Relaxed surfaces of Ca3Y3Ni4Al6O24 (R-3c)

Miller indices refer to the conventional cell with roughly a = 17.1 Å, c = 10.4 Å. A slab's termination, or an adsorbate's site, needn't be the most stable one. Unless it was free, the lattice is the bulk crystal's, which may come from another functional.

A (02-21) slab (24 Al, 12 Ca, 16 Ni, 96 O and 12 Y atoms, net moment 9 μB), relaxed in r2SCAN with the first 76 atoms held:
160
Lattice="11.9872 0 0 -0.0444 12.0731 0 0 0 29.5868" pbc="T T F"
O 5.599 11.471 12.035
O 11.622 0.599 12.103
O 0.378 5.417 12.059
O 6.34 6.585 12.058
O 3.324 1.096 12.628
O 8.592 4.762 12.725
O 2.577 7.289 12.729
O 9.341 10.812 12.686
O 7.203 2.454 12.91
O 4.776 3.615 12.94
O 10.684 8.449 12.949
O 1.182 9.658 12.884
Al 4.452 12.02 13.241
Al 10.451 0.022 13.3
Ni 2.968 3.007 13.292
Ni 8.962 3.007 13.292
Al 7.472 5.992 13.283
Ca 10.445 6.04 13.279
Al 1.44 6.068 13.342
Y 4.451 6.057 13.287
Ni 2.946 9.044 13.292
Ni 8.94 9.044 13.292
Y 1.441 12.031 13.296
Ca 7.434 12.048 13.304
O 1.16 2.4 13.643
O 7.195 9.638 13.634
O 10.72 3.561 13.673
O 4.71 8.429 13.699
O 9.332 1.252 13.858
O 8.538 7.276 13.897
O 3.315 10.799 13.854
O 2.612 4.918 13.955
O 5.559 0.597 14.524
O 6.301 5.415 14.48
O 0.293 6.616 14.548
O 11.539 11.503 14.525
Y 5.961 2.97 14.794
Al 11.942 2.968 14.81
Ca 11.94 9.024 14.794
Al 5.985 9.081 14.772
O 8.33 3.391 15.044
O 2.369 8.658 15.037
O 3.523 2.627 15.057
O 9.467 9.411 15.072
O 1.72 0.371 15.668
O 10.154 5.642 15.749
O 4.172 6.39 15.725
O 7.665 11.673 15.72
O 11.381 1.732 15.922
O 0.557 4.25 15.884
O 6.595 7.929 15.943
O 5.361 10.295 15.91
Al 2.976 1.464 16.285
Ca 8.961 1.487 16.278
Y 2.942 4.505 16.292
Al 8.936 4.482 16.308
Ni 5.936 6.014 16.288
Ni 11.93 6.014 16.288
Al 2.937 7.547 16.268
Y 8.931 7.524 16.285
Ca 2.912 10.542 16.299
Al 8.896 10.565 16.291
Ni 5.914 12.051 16.288
Ni 11.908 12.051 16.288
O 5.278 4.1 16.633
O 6.512 1.734 16.666
O 11.316 7.779 16.693
O 0.492 10.296 16.655
O 1.718 6.387 16.827
O 4.208 0.355 16.857
O 7.7 5.638 16.852
O 10.153 11.658 16.909
O 2.406 2.617 17.505
O 9.504 3.371 17.539
O 3.543 8.637 17.532
O 8.35 9.402 17.519
O 5.899 9.082 7.142
Al 6.245 8.747 8.817
Y 0.045 9.211 8.883
O 8.933 2.834 9.006
O 9.871 8.923 9.039
O 3.173 3.209 9.09
O 7.671 7.533 9.056
O 2.123 9.547 9.092
O 7.193 6.181 9.264
O 10.287 0.328 9.644
O 1.56 5.608 9.608
O 6.77 10.189 9.73
O 4.306 11.593 9.664
O 5.145 7.761 9.785
Al 9.113 1.551 10.129
Al 9.168 7.708 10.077
Al 2.792 4.46 10.189
Al 2.956 10.586 10.229
Ni 0.004 0.003 10.333
Y 3.402 1.508 10.292
Ca 8.526 4.533 10.296
Ni 5.685 6.002 10.298
Ca 2.856 7.575 10.293
Ni 6.031 11.986 10.258
Ni -0.015 6.089 10.351
O 10.076 6.256 10.4
Y 9.028 10.618 10.357
O 5.538 1.677 10.644
O 6.313 4.301 10.592
O 0.418 7.909 10.574
O 7.86 0.398 10.664
O 11.427 10.269 10.671
O 1.819 11.908 10.691
O 3.948 5.605 10.936
O 9.674 2.684 11.456
O 2.25 3.285 11.499
O 8.51 8.642 11.471
O 3.487 9.46 11.527
Al 5.976 3.015 11.696
Ca 5.896 9.069 11.723
Al 11.908 9.046 11.832
Y 11.945 3.021 11.894
Y 5.906 9.056 17.695
Al 5.854 2.923 17.821
Ca 11.923 3.012 17.822
Al 11.938 9.061 17.853
O 0.345 0.463 18.101
O 11.528 5.491 18.096
O 6.231 11.321 18.128
O 5.66 6.797 18.218
O 3.313 4.874 18.709
O 8.571 1.088 18.758
O 7.139 3.405 18.945
O 4.668 2.546 19.036
O 1.061 8.274 18.956
O 10.835 9.802 18.986
O 9.198 7.137 19.082
O 2.514 10.78 19.131
Y 7.374 5.621 19.189
Ni 2.713 8.912 19.243
Ca 4.454 0.266 19.255
Ni 8.928 2.865 19.263
Ni 2.895 3.051 19.281
Ni 9.14 9.12 19.262
Y 10.366 12.009 19.264
Al 1.5 0.124 19.434
Al 10.361 5.772 19.409
Ca 1.429 6.011 19.369
Al 4.455 6.06 19.391
Al 7.331 12.024 19.425
O 10.627 2.289 19.735
O 1.191 3.582 19.751
O 2.626 1.35 19.912
O 9.17 4.579 19.897
O 3.389 7.368 19.945
O 8.467 10.762 19.933
O 5.624 5.261 20.438
O 6.283 0.742 20.498
O 0.199 0.242 20.718
Ca 5.907 2.927 20.825
Al 11.912 2.929 20.793
O 11.55 5.631 20.778
O 0.327 1.385 21.644
O 11.411 4.456 21.634

A (02-21) slab (24 Al, 12 Ca, 16 Ni, 96 O and 12 Y atoms, net moment 6 μB), relaxed in r2SCAN with the first 68 atoms held:
160
Lattice="11.9872 0 0 -0.0444 12.0731 0 0 0 27.3088" pbc="T T F"
O 9.33 7.155 11.499
O 8.628 1.274 11.601
O 3.405 4.797 11.558
O 2.611 10.821 11.597
O 4.748 2.435 11.821
O 7.232 3.644 11.755
O 1.222 8.512 11.782
O 10.782 9.673 11.811
Al 10.503 6.005 12.113
Ca 4.509 0.026 12.151
Y 10.502 0.043 12.159
Al 7.491 0.053 12.214
Ni 3.003 3.029 12.163
Ni 8.997 3.029 12.163
Ca 1.497 6.033 12.175
Y 7.492 6.016 12.168
Al 4.471 6.081 12.171
Ni 2.981 9.066 12.163
Ni 8.975 9.066 12.163
Al 1.491 12.051 12.155
O 1.258 3.624 12.506
O 7.167 8.459 12.515
O 4.74 9.619 12.545
O 10.761 2.415 12.571
O 9.365 4.785 12.725
O 3.351 7.311 12.73
O 2.602 1.262 12.769
O 8.619 10.977 12.827
O 6.344 0.602 13.419
O 5.602 5.488 13.397
O 11.565 6.656 13.396
O 0.32 11.474 13.352
Al 0.048 3.066 13.643
Ca 6.003 3.009 13.665
Y -0.02 9.029 13.666
Al 5.961 9.027 13.681
O 8.419 2.643 13.909
O 3.531 3.397 13.943
O 9.529 8.685 13.929
O 2.349 9.45 13.916
O 7.726 6.43 14.54
O 10.223 0.376 14.597
O 1.728 5.659 14.591
O 4.174 11.701 14.621
O 0.659 1.915 14.815
O 11.412 4.281 14.782
O 5.4 7.791 14.793
O 6.563 10.309 14.756
Al 8.988 1.533 15.14
Ca 2.98 7.546 15.149
Ni 0 0 15.16
Ni 5.994 0 15.16
Y 2.995 1.509 15.156
Ca 8.963 4.527 15.171
Al 2.96 4.551 15.163
Ni -0.022 6.037 15.16
Ni 5.971 6.037 15.16
Al 8.983 7.522 15.157
Al 2.955 10.541 15.18
Y 8.948 10.564 15.163
O 6.542 4.282 15.527
O 0.531 7.792 15.538
O 11.284 10.158 15.505
O 5.379 1.764 15.564
O 7.769 0.372 15.699
O 10.215 6.414 15.729
O 1.72 11.697 15.723
O 4.217 5.644 15.78
Y 6.069 3.099 7.802
O 2.523 8.742 7.896
O 8.771 9.392 7.864
Al 0.72 2.322 8.023
O 3.913 2.757 7.965
O 8.168 3.488 7.959
Al 7.005 9.586 8.07
O 1.751 0.938 8.281
O 1.035 3.94 8.399
O 11.211 1.696 8.545
O 7.588 11.491 8.496
O 10.256 5.648 8.628
O 4.257 6.413 8.645
O 5.477 10.275 8.64
O 6.716 7.938 8.686
Al 3.218 1.594 9.094
Al 8.97 4.519 9.137
Al 2.983 7.611 9.075
Ca 2.801 10.537 9.089
Ni 11.938 0.046 9.238
Ca 8.907 1.549 9.21
Ni 6.01 6.181 9.215
Y 9.133 7.542 9.24
Al 8.976 10.579 9.205
Ni 5.932 11.983 9.208
Y 3.073 4.563 9.253
Ni 11.938 6.103 9.25
O 6.453 1.777 9.462
O 5.537 4.294 9.503
O 11.349 7.878 9.509
O 0.534 10.437 9.495
O 4.209 0.277 9.603
O 1.76 6.393 9.603
O 7.802 5.762 9.695
O 10.113 11.708 9.778
O 2.538 2.646 10.37
O 9.556 3.399 10.378
O 3.59 8.693 10.399
O 8.412 9.415 10.402
Al 0.027 9.129 10.566
Al 5.977 3.011 10.705
Ca 11.919 3.078 10.658
Y 5.855 9.053 10.699
O 11.649 5.357 10.949
O 0.402 0.68 10.995
O 5.643 6.723 11.029
O 6.392 11.38 11.013
O 9.722 2.635 16.274
O 2.327 3.359 16.279
O 8.315 8.69 16.256
O 3.62 9.425 16.3
Al 5.999 3.039 16.724
Al 11.908 8.988 16.711
Y 11.961 3.046 16.807
Ca 5.93 9.034 16.756
O 11.617 0.558 16.899
O 0.332 5.416 16.918
O 6.297 6.575 16.919
O 5.64 11.487 16.916
O 3.392 1.187 17.515
O 9.275 10.875 17.537
O 2.638 7.201 17.605
O 7.313 2.448 17.706
O 8.549 4.814 17.656
O 4.7 3.621 17.763
O 1.217 9.549 17.782
O 10.653 8.579 17.866
Ni 2.936 2.986 18.041
Ni 9.017 3.006 18.091
Y 4.427 5.829 18.087
Ni 3.005 9.032 18.082
Ni 8.866 9.094 18.088
Y 1.411 12.012 18.132
Al 4.44 12 18.092
Ca 7.508 0.218 18.178
Al 1.403 6.064 18.228
Al 7.48 6.088 18.161
Ca 10.456 6.189 18.182
Al 10.444 12.038 18.208
O 1.313 2.228 18.405
O 10.557 3.708 18.526
O 2.52 4.733 18.638
O 4.468 8.294 18.642
O 7.327 9.705 18.603
O 9.446 1.28 18.704
O 8.524 7.375 18.72
O 3.281 10.803 18.671
O 0.348 6.862 19.328
O 11.633 11.32 19.27
O 6.285 5.664 19.424
O 5.501 0.486 19.453
Ca -0.03 9.04 19.648

A (11-20) slab (24 Al, 12 Ca, 16 Ni, 96 O and 12 Y atoms, net moment 7.1 μB), relaxed in r2SCAN with the first 89 atoms held:
160
Lattice="10.3603 0 0 3.4916 9.8242 0 0 0 33.0124" pbc="T T F"
O 10.93 4.782 11.901
Al 2.56 1.82 12.317
Y 9.486 6.747 12.33
Al 6.028 7.959 12.324
Y 9.459 3.044 12.352
O 7.74 8.417 12.45
O 0.849 1.358 12.461
O 2.978 6.223 12.541
O 5.684 3.614 12.563
O 2.873 3.51 12.742
O 5.75 6.258 12.756
O 8.758 1.062 13.301
O 10.164 8.737 13.3
Ni 6.869 4.888 13.42
Ni 12.049 4.888 13.42
Ni 8.614 9.8 13.42
Ni 13.795 9.8 13.42
O 3.573 1.038 13.541
O 4.98 8.714 13.539
O 7.987 3.517 14.085
O 10.864 6.265 14.098
O 10.759 3.552 14.299
O 8.053 6.161 14.278
O 5.998 1.358 14.39
O 12.889 8.417 14.379
Al 7.709 1.816 14.516
Y 4.251 3.028 14.511
Y 4.279 6.731 14.488
Al 11.177 7.955 14.523
O 2.807 4.993 14.939
O 5.579 4.79 15.016
O 0.399 0.722 15.078
O 8.135 9.013 15.06
Al 11.118 2.373 15.545
Al 7.74 7.371 15.533
Y 9.431 4.867 15.576
Ca 6.011 9.789 15.569
O 2.487 2.285 15.994
O 6.029 7.475 16.005
O 8.102 1.397 16.172
O 10.782 8.363 16.183
Ca 5.967 0.567 16.608
Al 2.529 5.465 16.63
Ca 12.907 9.191 16.603
O 4.932 2.831 16.71
Al 5.938 4.296 16.659
O 3.577 6.894 16.68
O 10.112 3.057 16.84
O 8.753 6.698 16.82
O 7.667 3.95 16.959
O 11.178 5.802 16.964
O 3.832 0.601 17.545
O 4.666 9.141 17.504
Ni 3.377 2.419 17.681
Ni 8.557 2.419 17.681
Ni 5.123 7.331 17.681
Ni 10.303 7.331 17.681
O 2.922 4.237 17.817
O 5.579 5.522 17.858
O 9.447 0.889 18.404
O 9.428 8.861 18.398
O 7.002 1.782 18.522
O 11.853 7.965 18.543
Al 0.816 0.543 18.704
O 1.822 2.007 18.653
O 6.668 7.768 18.683
Al 7.717 9.198 18.732
Ca 11.147 4.271 18.754
Ca 7.699 5.472 18.759
O 9.012 3.442 19.19
O 9.824 6.3 19.179
O 4.267 2.554 19.368
O 4.217 7.188 19.358
Al 5.996 2.466 19.818
Ca 4.235 4.873 19.793
Al 12.866 7.292 19.83
Y 11.175 9.796 19.786
O 1.175 0.049 20.346
O 6.355 4.116 20.284
O 2.11 5.649 20.302
O 7.439 9.67 20.423
Al 9.405 3.023 20.846
Al 9.428 6.707 20.839
Y 2.503 1.811 20.852
Y 5.967 7.932 20.874
O 11.117 3.48 20.972
O 7.717 6.246 20.983
O 6.355 1.287 21.063
O 12.552 8.502 21.085
O 3.801 3.532 7.739
O 4.807 6.255 7.737
O 7.159 2.081 7.964
O 11.807 7.716 7.965
Ca 6.019 4.145 8.093
Ca 2.579 5.646 8.09
Al 6.077 0.844 8.391
Al 12.898 8.952 8.379
O 4.371 1.03 8.464
O 4.243 8.764 8.458
O 8.136 4.216 8.981
O 10.833 5.581 9.029
O 9.087 0.616 9.162
Ni 3.504 2.542 9.177
Ni 8.576 2.455 9.17
Ni 5.104 7.247 9.172
Ni 10.392 7.349 9.178
O 9.892 9.19 9.188
O 2.554 4.021 9.873
O 6.066 5.771 9.875
O 5.169 3.116 10.037
O 3.424 6.684 10.01
O 10.207 2.855 10.11
Al 7.797 5.469 10.149
O 8.748 6.964 10.077
Ca 0.821 0.51 10.23
Al 11.198 4.32 10.179
Ca 7.765 9.283 10.224
O 2.892 1.45 10.621
O 5.692 8.331 10.63
O 7.744 2.232 10.983
O 11.211 7.545 11.001
Y 4.301 4.909 11.213
Ca 11.212 9.804 11.348
Al 6.059 2.408 11.366
Al 12.911 7.398 11.353
O 5.566 0.761 11.775
O 8.131 4.99 11.838
O 13.365 9.056 11.754
O 9.114 1.312 21.249
O 9.765 8.42 21.25
O 3.232 3.793 21.867
O 5.248 5.953 21.881
Ni 8.661 9.792 21.918
Ni 13.72 9.776 21.91
O 8.362 3.797 22.037
Ni 6.854 4.876 21.977
Ni 11.985 4.863 21.975
O 10.474 5.938 22.038
O 4.011 1.33 22.624
O 4.495 8.416 22.631
O 1.049 1.169 22.671
O 7.478 8.578 22.692
Al 4.425 3.007 22.827
Al 4.06 6.741 22.845
O 6.035 3.482 23.036
O 2.448 6.265 23.039
Y 7.787 1.763 23.147
Y 11.066 7.979 23.149
O 12.596 9.666 23.343
O 6.301 0.08 23.351
O 11.518 4.05 23.527
O 7.337 5.683 23.531
Ca 9.428 4.866 23.943
Al 11.097 2.393 24.022
Al 7.767 7.339 24.028
Y 6.008 9.791 24.078
O 9.394 2.592 24.352
O 9.469 7.14 24.361
O 1.994 1.762 25.023
O 6.496 7.975 25.01

A (10-11) slab (24 Al, 12 Ca, 16 Ni, 96 O and 12 Y atoms, net moment 7.3 μB), relaxed in r2SCAN with the first 90 atoms held:
160
Lattice="10.4262 0 0 -3.436 9.8438 0 0 0 32.9359" pbc="T T F"
O -0.57 3.632 11.876
O 2.379 6.185 11.907
O 4.357 1.345 12.063
Al 2.681 1.856 12.111
Ca 6.084 3.072 12.123
Y 6.094 6.746 12.128
Al -0.837 7.964 12.126
O -2.535 8.467 12.104
O 4.639 4.871 12.609
O 7.593 5.043 12.589
O 9.952 0.806 12.72
O 2.283 9.036 12.713
Y 7.822 0.012 13.19
Al -0.826 2.48 13.202
Ca 0.883 4.94 13.19
Al 2.642 7.363 13.178
O 7.903 2.268 13.668
O 4.339 7.583 13.661
O 2.185 1.416 13.772
O -0.44 8.414 13.791
Ca 4.36 0.644 14.258
O 5.421 2.844 14.317
Al 4.386 4.257 14.27
Al 7.887 5.567 14.255
O 6.852 7.004 14.277
Y -2.542 9.268 14.253
O 0.2 3.116 14.473
O 1.638 6.742 14.505
O 2.669 3.984 14.64
O -0.859 5.886 14.645
O 5.779 9.374 15.078
O 6.535 0.624 15.161
Ni 1.76 2.479 15.303
Ni 6.973 2.479 15.303
Ni 0.042 7.401 15.303
Ni 5.255 7.401 15.303
O 7.412 4.334 15.445
O 4.731 5.427 15.528
O 0.851 0.973 15.966
O 0.944 8.915 15.961
O 3.321 1.842 16.133
O -1.554 8.06 16.101
Al 9.56 0.7 16.337
O 8.526 2.114 16.289
Ca -0.839 4.314 16.348
O 3.659 7.798 16.33
Y 2.626 5.534 16.353
Al 2.624 9.235 16.351
O 1.335 3.542 16.835
O 0.524 6.387 16.815
O 6.044 2.69 16.938
O 6.172 7.219 16.945
Ca 2.638 0.018 17.416
Al 4.346 2.478 17.404
Y 6.125 4.946 17.416
Al -2.558 7.438 17.428
O 3.994 4.152 17.887
O 8.228 5.766 17.894
O 9.308 0.087 17.997
O 2.918 9.758 18.017
Ca 7.863 1.886 18.483
Al 0.839 3.101 18.495
O -0.836 3.613 18.543
O 2.62 6.334 18.502
Al 0.922 6.838 18.481
Y 4.417 8.055 18.479
O 4.09 1.325 18.731
O -2.295 8.616 18.699
O 1.147 1.39 18.866
O 0.67 8.53 18.871
O 5.211 6.103 19.304
O 7.127 3.932 19.387
Ni 0.026 0.036 19.529
Ni 5.239 0.036 19.529
Ni -1.692 4.958 19.529
Ni 3.521 4.958 19.529
O -0.086 5.983 19.67
O 1.83 3.813 19.754
O 6.371 1.386 20.187
O 5.894 8.525 20.192
O 2.951 8.59 20.327
O 9.336 1.299 20.359
O 7.877 6.303 20.514
Y 2.625 1.86 20.579
Al 6.12 3.078 20.577
O 4.422 3.581 20.555
Al 6.202 6.814 20.562
Ca -0.821 8.03 20.574
O 4.123 0.157 21.041
O -2.267 9.829 21.06
O 6.845 6.813 7.748
O 5.174 3.294 7.863
O 2.44 2.149 8.571
O -0.824 7.734 8.564
Al 4.087 2.51 8.994
Ca 6.143 4.943 8.992
Al -2.44 7.36 9.016
Y 2.554 0.004 9.194
O 4.616 0.879 9.489
O -2.968 8.976 9.51
O -0.59 4.792 9.588
O 2.308 4.938 9.634
Ca 0.835 6.71 9.794
O 9.62 1.401 9.948
Y 0.891 3.147 9.92
O 2.496 8.526 9.93
O 4.566 3.674 10.244
Al 8.046 1.912 10.267
O 7.583 3.569 10.327
O 7.58 6.197 10.305
O 4.585 6.285 10.329
Al 3.998 7.915 10.368
O 1.62 1.111 10.949
Ni 5.177 0.023 11.034
O 0.183 8.846 10.974
Ni 6.977 9.84 11.045
Ni -1.673 4.929 11.053
Ni 3.44 4.904 11.051
O 6.859 1.024 11.167
O 5.222 8.703 11.294
O 2.347 3.551 11.721
O -0.549 6.285 11.697
O 3.072 5.752 21.147
O -1.225 4.141 21.17
Al 2.563 7.418 21.542
Al -0.773 2.467 21.581
Y 0.888 4.963 21.573
Ca 7.838 0.057 21.664
O 0.898 2.746 22.012
O 0.91 7.151 21.955
O 5.75 6.388 22.235
O 6.425 3.489 22.3
Y 4.424 4.478 22.663
Ca 7.888 5.533 22.704
Al -2.503 9.284 22.746
Al 4.402 0.637 22.76
O 8.763 1.816 22.929
O 3.403 2.14 22.851
O -1.576 7.813 22.917
O 6.092 0.925 23.149
O 3.314 7.718 23.092
O 6.202 8.99 23.083
O 2.317 4.569 23.552
O -0.38 5.544 23.664
Ni 5.221 7.515 23.735
Ni 7.077 2.414 23.778
Ni 1.748 2.522 23.758
Ni 0.091 7.459 23.765
O 1.218 0.749 23.911
O 0.546 9.23 23.897
Al 2.716 6.205 24.242
O 7.958 3.949 24.445
Al -0.767 4.117 24.533
O 4.443 5.936 24.46
Y 9.471 0.719 24.737
O 0.3 2.845 24.938
Ca 2.67 9.236 24.922
O 1.474 7.108 25.011
O 7.45 1.428 25.239
O 4.901 8.6 25.155
